Relaxed structures: R-3m RbLuS2(10-14) on Fd-3m Ge(110)

2 cells of RbLuS2(10-14) on 3 of Ge(110), with [1-210] along [1-10]; the film is strained by +1.3% and −4.2% in the plane and +1.1% along its normal. The learned potential PET-MAD placed the film on the substrate, for up to three pairs of terminations. DFT then relaxed up to 6 Å on each side of the interface, with the rest of the substrate held and the rest of the film rigid, and the same atoms of each slab alone.

The interface (66 Ge, 6 H, 14 Lu, 14 Rb and 28 S atoms), relaxed in r2SCAN+rVV10:
128
Lattice="4.0008 0 0 0 16.974 0 0 0 56" pbc="T T F"
H 0.011 1.942 6.841
H 2.002 5.136 6.837
H 0.011 7.6 6.841
H 2.002 10.793 6.837
H 0.011 13.258 6.841
H 2.002 16.451 6.837
Ge 0.004 2.852 8.082
Ge 2.004 4.229 8.082
Ge 0.004 8.509 8.082
Ge 2.004 9.887 8.082
Ge 0.004 14.168 8.082
Ge 2.004 15.545 8.082
Ge 2.004 0.001 10.054
Ge 0.004 1.418 10.053
Ge 2.004 5.659 10.054
Ge 0.004 7.076 10.053
Ge 2.004 11.317 10.054
Ge 0.004 12.734 10.053
Ge 0.002 2.829 12.056
Ge 2.003 4.246 12.056
Ge 0.002 8.487 12.056
Ge 2.003 9.904 12.056
Ge 0.002 14.145 12.056
Ge 2.003 15.562 12.056
Ge 2 0 14.057
Ge 0 1.415 14.057
Ge 2 5.658 14.057
Ge 0 7.072 14.057
Ge 2 11.316 14.057
Ge 0 12.73 14.057
Ge 0 2.829 16.057
Ge 2 4.244 16.057
Ge 0 8.487 16.057
Ge 2 9.902 16.057
Ge 0 14.145 16.057
Ge 2 15.559 16.057
Ge 2 0 18.058
Ge 0 1.415 18.058
Ge 2 5.658 18.058
Ge 0 7.072 18.058
Ge 2 11.316 18.058
Ge 0 12.73 18.058
Ge 0 2.829 20.058
Ge 2 4.244 20.058
Ge 0 8.487 20.058
Ge 2 9.902 20.058
Ge 0 14.145 20.058
Ge 2 15.559 20.058
Ge 2 0 22.058
Ge 0 1.415 22.058
Ge 2 5.658 22.058
Ge 0 7.072 22.058
Ge 2 11.316 22.058
Ge 0 12.73 22.058
Ge 0.021 2.841 24.032
Ge 1.996 9.897 24.045
Ge 2.013 4.248 24.062
Ge 3.992 8.481 24.065
Ge 3.992 14.123 24.109
Ge 1.998 15.551 24.075
Ge 2.101 0.041 26.024
Ge 0.07 1.461 26.022
Ge 3.956 7.041 26.043
Ge 1.951 5.617 26.109
Ge 1.971 11.299 26.088
Ge 0.011 12.732 26.183
Ge 1.687 9.436 27.6
Ge 1.903 4.045 28.005
Ge 0.345 14.422 28.005
Ge 3.965 2.584 28.179
Ge 3.683 8.185 28.25
Ge 2.307 15.901 28.193
S 1.407 5.158 30.107
S 0.737 13.502 30.253
Rb 3.061 10.877 30.432
Lu 3.314 6.8 30.888
Lu 2.784 15.238 30.981
Rb 2.72 2.347 31.106
S 1.266 8.489 31.372
S 0.776 16.892 31.416
S 3.136 6.327 33.528
S 2.909 14.795 33.62
Rb 0.994 12.286 33.769
Rb 1.043 3.867 33.969
Lu 1.109 8.132 33.965
Lu 0.93 16.584 33.997
S 2.962 1.398 34.285
S 3.081 9.876 34.271
S 1.022 7.928 36.65
S 1.022 16.415 36.65
Lu 3.021 1.243 36.927
Rb 3.023 5.486 36.929
Lu 3.021 9.73 36.927
Rb 3.023 13.973 36.929
S 1.02 3.042 37.209
S 1.02 11.529 37.209
S 3.023 1.126 39.614
S 3.023 9.613 39.614
Lu 1.021 2.927 39.891
Rb 1.022 7.17 39.893
Lu 1.021 11.414 39.891
Rb 1.022 15.657 39.893
S 3.02 4.727 40.173
S 3.02 13.214 40.173
S 1.022 2.81 42.578
S 1.022 11.297 42.578
Rb 3.023 0.368 42.857
Lu 3.021 4.612 42.855
Rb 3.023 8.855 42.857
Lu 3.021 13.099 42.855
S 1.02 6.411 43.137
S 1.02 14.898 43.137
S 3.022 4.476 45.568
S 3.022 12.963 45.568
Lu 1.02 6.229 45.823
Lu 1.02 14.716 45.823
Rb 1.023 2.057 45.869
Rb 1.023 10.543 45.869
S 3.02 8.058 45.972
S 3.02 16.545 45.972
S 1.022 6.236 48.519
Lu 3.02 8.079 48.538
S 1.022 14.723 48.519
Lu 3.02 16.566 48.538
S 1.019 1.22 49.048
S 1.019 9.707 49.048
Rb 3.025 3.775 49.156
Rb 3.025 12.262 49.156

The strained slab of R-3m RbLuS2(10-14) alone (14 Lu, 14 Rb and 28 S atoms), relaxed in r2SCAN+rVV10:
56
Lattice="4.0008 0 0 0 16.974 0 0 0 32" pbc="T T F"
Rb 3.041 2.083 6.736
Rb 3.04 10.569 6.73
S 1.039 4.649 6.843
S 1.04 13.134 6.848
Lu 3.039 6.279 7.358
S 1.039 8.1 7.374
Lu 3.04 14.765 7.36
S 1.04 16.586 7.375
S 3.04 6.282 9.91
S 3.04 14.77 9.912
Rb 1.04 3.779 10.034
Rb 1.04 12.269 10.045
Lu 1.039 8.098 10.073
Lu 1.039 16.585 10.073
S 3.04 1.349 10.324
S 3.039 9.836 10.324
S 1.039 7.914 12.753
S 1.039 16.401 12.753
Lu 3.038 1.228 13.03
Rb 3.04 5.471 13.032
Lu 3.038 9.715 13.03
Rb 3.04 13.958 13.032
S 1.037 3.028 13.312
S 1.037 11.515 13.312
S 3.04 1.111 15.717
S 3.04 9.598 15.717
Lu 1.038 2.913 15.994
Rb 1.039 7.156 15.996
Lu 1.038 11.4 15.994
Rb 1.039 15.643 15.996
S 3.037 4.713 16.276
S 3.037 13.199 16.276
S 1.039 2.796 18.681
S 1.039 11.283 18.681
Rb 3.04 0.353 18.96
Lu 3.038 4.597 18.958
Rb 3.04 8.84 18.96
Lu 3.038 13.084 18.958
S 1.037 6.397 19.24
S 1.037 14.884 19.24
S 3.039 4.462 21.671
S 3.039 12.949 21.671
Lu 1.037 6.215 21.926
Lu 1.037 14.701 21.926
Rb 1.04 2.042 21.972
Rb 1.04 10.529 21.972
S 3.037 8.043 22.076
S 3.037 16.53 22.076
S 1.039 6.222 24.623
Lu 3.036 8.064 24.641
S 1.039 14.709 24.623
Lu 3.036 16.551 24.641
S 1.036 1.205 25.152
S 1.036 9.692 25.152
Rb 3.041 3.76 25.259
Rb 3.041 12.247 25.259
